Relaxed structures from a DFT study of NO adsorbed on Ir(111) precovered with 1.9 (MeCp) per nm²

They can include metastable forms and reference structures, such as a clean host or a free molecule. Learned potentials proposed many of the starting structures, and made any amorphous part.

A slab (C18H21Ir150), relaxed in rev-vdW-DF2 with the first 100 atoms held:
189
Lattice="13.643 0 0 -6.8215 11.8152 0 0 0 27.5" pbc="T T F"
Ir 1.364 0.788 6
Ir 4.093 0.788 6
Ir 6.821 0.788 6
Ir 9.55 0.788 6
Ir 12.279 0.788 6
Ir 0 3.151 6
Ir 2.729 3.151 6
Ir 5.457 3.151 6
Ir 8.186 3.151 6
Ir 10.914 3.151 6
Ir -1.364 5.514 6
Ir 1.364 5.514 6
Ir 4.093 5.514 6
Ir 6.822 5.514 6
Ir 9.55 5.514 6
Ir -2.729 7.877 6
Ir 0 7.877 6
Ir 2.729 7.877 6
Ir 5.457 7.877 6
Ir 8.186 7.877 6
Ir -4.093 10.24 6
Ir -1.364 10.24 6
Ir 1.364 10.24 6
Ir 4.093 10.24 6
Ir 6.822 10.24 6
Ir 0 0 8.228
Ir 2.729 0 8.228
Ir 5.457 0 8.228
Ir 8.186 0 8.228
Ir 10.914 0 8.228
Ir -1.364 2.363 8.228
Ir 1.364 2.363 8.228
Ir 4.093 2.363 8.228
Ir 6.822 2.363 8.228
Ir 9.55 2.363 8.228
Ir -2.729 4.726 8.228
Ir 0 4.726 8.228
Ir 2.729 4.726 8.228
Ir 5.457 4.726 8.228
Ir 8.186 4.726 8.228
Ir -4.093 7.089 8.228
Ir -1.364 7.089 8.228
Ir 1.364 7.089 8.228
Ir 4.093 7.089 8.228
Ir 6.821 7.089 8.228
Ir -5.457 9.452 8.228
Ir -2.729 9.452 8.228
Ir 0 9.452 8.228
Ir 2.729 9.452 8.228
Ir 5.457 9.452 8.228
Ir 0 1.575 10.456
Ir 2.729 1.575 10.456
Ir 5.457 1.575 10.456
Ir 8.186 1.575 10.456
Ir 10.914 1.575 10.456
Ir -1.364 3.938 10.456
Ir 1.364 3.938 10.456
Ir 4.093 3.938 10.456
Ir 6.822 3.938 10.456
Ir 9.55 3.938 10.456
Ir -2.729 6.301 10.456
Ir 0 6.301 10.456
Ir 2.729 6.301 10.456
Ir 5.457 6.301 10.456
Ir 8.186 6.301 10.456
Ir -4.093 8.665 10.456
Ir -1.364 8.665 10.456
Ir 1.364 8.665 10.456
Ir 4.093 8.665 10.456
Ir 6.821 8.665 10.456
Ir -5.457 11.027 10.456
Ir -2.729 11.027 10.456
Ir 0 11.027 10.456
Ir 2.729 11.027 10.456
Ir 5.457 11.027 10.456
Ir 1.364 0.788 12.684
Ir 4.093 0.788 12.684
Ir 6.821 0.788 12.684
Ir 9.55 0.788 12.684
Ir 12.279 0.788 12.684
Ir 0 3.151 12.684
Ir 2.729 3.151 12.684
Ir 5.457 3.151 12.684
Ir 8.186 3.151 12.684
Ir 10.914 3.151 12.684
Ir -1.364 5.514 12.684
Ir 1.364 5.514 12.684
Ir 4.093 5.514 12.684
Ir 6.822 5.514 12.684
Ir 9.55 5.514 12.684
Ir -2.729 7.877 12.684
Ir 0 7.877 12.684
Ir 2.729 7.877 12.684
Ir 5.457 7.877 12.684
Ir 8.186 7.877 12.684
Ir -4.093 10.24 12.684
Ir -1.364 10.24 12.684
Ir 1.364 10.24 12.684
Ir 4.093 10.24 12.684
Ir 6.822 10.24 12.684
Ir -0.004 0.019 14.915
Ir 2.728 0.006 14.903
Ir 8.181 0.004 14.913
Ir 10.907 0.004 14.897
Ir -1.355 2.356 14.909
Ir 1.359 2.364 14.912
Ir 4.084 2.358 14.905
Ir 6.837 2.354 14.909
Ir 9.535 2.363 14.915
Ir -2.73 4.734 14.906
Ir 0.009 4.716 14.903
Ir 2.711 4.72 14.909
Ir 5.459 4.724 14.893
Ir 8.184 4.737 14.908
Ir -4.096 7.093 14.912
Ir -1.375 7.085 14.905
Ir 1.36 7.089 14.891
Ir 4.092 7.09 14.891
Ir 6.839 7.082 14.904
Ir -5.443 9.447 14.911
Ir -2.742 9.449 14.914
Ir -0.008 9.467 14.915
Ir 2.723 9.465 14.898
Ir 5.459 9.455 14.893
Ir -1.35 11.809 14.91
Ir 5.433 1.596 17.049
Ir -1.386 3.954 17.044
Ir 6.781 8.68 17.044
Ir 10.922 1.584 17.052
Ir 9.552 3.928 17.058
Ir 4.122 3.961 17.054
Ir 6.796 3.951 17.07
Ir 0.008 6.316 17.064
Ir 2.731 6.327 17.08
Ir 5.435 6.297 17.069
Ir 1.365 8.628 17.056
Ir -1.349 8.664 17.061
Ir 4.097 8.659 17.074
Ir -5.46 11.016 17.053
Ir -2.74 11.037 17.067
Ir 2.755 11.012 17.148
Ir 5.445 11.009 17.07
Ir 2.752 1.563 17.154
Ir -2.705 6.289 17.166
Ir -0.024 1.558 17.275
Ir 8.189 1.599 17.278
Ir 1.375 3.969 17.264
Ir 8.16 6.285 17.267
Ir -4.091 8.694 17.272
Ir -0.014 11.007 17.27
C 2.252 1.846 19.21
C -3.218 6.585 19.218
C 2.286 11.295 19.211
C 8.881 0.966 19.261
C 0.854 1.292 19.259
C 7.472 1.256 19.313
C -0.104 2.365 19.308
C 2.052 3.336 19.253
C 0.65 3.65 19.306
C 9.032 6.02 19.261
C 8.063 7.081 19.305
C -3.433 8.074 19.263
C 8.803 8.373 19.306
C 0.898 10.72 19.258
C -0.08 11.772 19.312
H 0.666 0.3 19.678
H 9.648 1.626 19.674
H 2.83 3.987 19.658
H 8.853 5.024 19.674
H 7.067 6.989 19.741
H -2.664 8.728 19.68
H -5.267 9.274 19.748
H 0.731 9.717 19.657
H 7.044 2.155 19.762
H -1.095 2.283 19.757
H 0.243 4.558 19.751
H -1.066 11.669 19.765
H 4.283 11.184 20.044
H 3.351 0.188 20.066
H 4.229 1.74 20.082
H -2.136 4.929 20.096
H -1.235 6.468 20.084
H 3.405 9.641 20.054
C 3.239 1.275 20.208
C -2.232 6.019 20.221
C 3.292 10.727 20.192
H 2.895 1.459 21.244
H 2.966 10.919 21.232
H -2.569 6.224 21.255
